Relaxed surfaces of NbRhO4 (I41md)

Miller indices refer to the conventional cell with roughly a = 6.7 Å, c = 6.0 Å. A slab's termination, or an adsorbate's site, needn't be the most stable one. Unless it was free, the lattice is the bulk crystal's, which may come from another functional.

A (100) slab (6 Nb, 24 O and 6 Rh atoms), relaxed in RPBE:
36
Lattice="6.0355 0 0 0 6.8201 0 0 0 24.4005" pbc="T T F"
O 0.023 3.41 7.387
O 3.009 3.41 7.55
Nb 1.446 3.41 8.533
O 1.432 1.266 8.624
O 1.432 5.554 8.624
O 4.63 1.379 8.681
O 4.63 5.441 8.681
Rh 3.064 0 8.75
Rh 4.56 3.41 8.828
Nb 5.966 0 9.019
O 0.11 3.41 10.146
O 3.041 3.41 10.203
O 3.013 0 10.749
O 5.971 0 10.894
Rh 1.521 0 12.2
Nb 4.268 0 12.2
O 1.567 2.007 12.2
O 4.516 2.003 12.2
Rh 0.02 3.41 12.2
Nb 2.898 3.41 12.2
O 1.567 4.814 12.2
O 4.516 4.817 12.2
O 5.971 0 13.507
O 3.013 0 13.652
O 3.041 3.41 14.198
O 0.11 3.41 14.255
Nb 5.966 0 15.381
Rh 4.56 3.41 15.573
Rh 3.064 0 15.65
O 4.63 1.379 15.72
O 4.63 5.441 15.72
O 1.432 1.266 15.776
O 1.432 5.554 15.776
Nb 1.446 3.41 15.867
O 3.009 3.41 16.851
O 0.023 3.41 17.014

A (100) slab with H added as an adsorbate (1 H, 6 Nb, 24 O and 6 Rh atoms), relaxed in RPBE with the first 24 atoms held:
37
Lattice="6.0355 0 0 0 6.8201 0 0 0 24.4005" pbc="T T F"
O 0.023 3.41 6.137
O 3.009 3.41 6.3
Nb 1.446 3.41 7.283
O 1.432 1.266 7.374
O 4.63 1.379 7.431
O 4.63 5.441 7.431
O 1.432 5.554 7.374
Rh 3.064 0 7.5
Rh 4.56 3.41 7.578
Nb 5.966 0 7.769
O 0.11 3.41 8.896
O 3.041 3.41 8.953
O 3.013 0 9.499
O 5.971 0 9.644
Rh 1.521 0 10.95
Nb 4.268 0 10.95
O 1.567 2.007 10.95
O 4.516 2.003 10.95
Rh 0.02 3.41 10.95
Nb 2.898 3.41 10.95
O 1.567 4.814 10.95
O 4.516 4.817 10.95
O 5.971 0 12.257
O 3.013 0 12.402
O 0.094 3.418 13.014
O 2.989 3.411 13.076
Nb 5.978 6.817 14.136
Rh 4.581 3.416 14.409
Rh 3.075 0.013 14.456
O 4.66 1.372 14.52
Nb 1.326 3.396 14.487
O 1.431 1.306 14.576
O 1.436 5.535 14.596
O 4.646 5.464 14.552
O 0.078 3.437 15.841
O 3.044 3.377 15.767
H 3.171 4.063 16.442

A (100) slab with H added as an adsorbate (1 H, 6 Nb, 24 O and 6 Rh atoms), relaxed in RPBE with the first 24 atoms held:
37
Lattice="6.0355 0 0 0 6.8201 0 0 0 24.4005" pbc="T T F"
O 0.023 3.41 6.137
O 3.009 3.41 6.3
Nb 1.446 3.41 7.283
O 1.432 1.266 7.374
O 4.63 1.379 7.431
O 4.63 5.441 7.431
O 1.432 5.554 7.374
Rh 3.064 0 7.5
Rh 4.56 3.41 7.578
Nb 5.966 0 7.769
O 0.11 3.41 8.896
O 3.041 3.41 8.953
O 3.013 0 9.499
O 5.971 0 9.644
Rh 1.521 0 10.95
Nb 4.268 0 10.95
O 1.567 2.007 10.95
O 4.516 2.003 10.95
Rh 0.02 3.41 10.95
Nb 2.898 3.41 10.95
O 1.567 4.814 10.95
O 4.516 4.817 10.95
O 5.971 0 12.257
O 3.013 0 12.402
O 0.161 3.418 13.023
O 2.988 3.427 13.091
Nb 5.964 0.01 14.13
Rh 4.595 3.416 14.414
Rh 3.044 0.005 14.5
O 4.639 1.369 14.515
Nb 1.526 3.407 14.511
O 1.389 1.312 14.616
O 1.383 5.523 14.648
O 4.645 5.469 14.574
O 3.013 3.42 15.629
O 6.022 3.376 15.947
H 5.836 4.122 16.541
